Relaxed crystal structures

Cs2GaSbCl6 (Fm-3m), relaxed in r2SCAN+rVV10:
{"group": "Fm-3m", "cell": {"a": 10.808}, "sites": [["Cs", "8c", 0.25, 0.25, 0.25], ["Ga", "4b", 0.5, 0.5, 0.5], ["Sb", "4a", 0, 0, 0], ["Cl", "24e", 0.245, 0, 0]]}

Rb2AgSbCl6 (I4/m), relaxed in r2SCAN+rVV10:
{"group": "I4/m", "cell": {"a": 7.298, "c": 10.775}, "sites": [["Rb", "4d", 0, 0.5, 0.25], ["Ag", "2b", 0, 0, 0.5], ["Sb", "2a", 0, 0, 0], ["Cl", "4e", 0, 0, 0.2464], ["Cl", "8h", 0.192, 0.3071, 0]]}
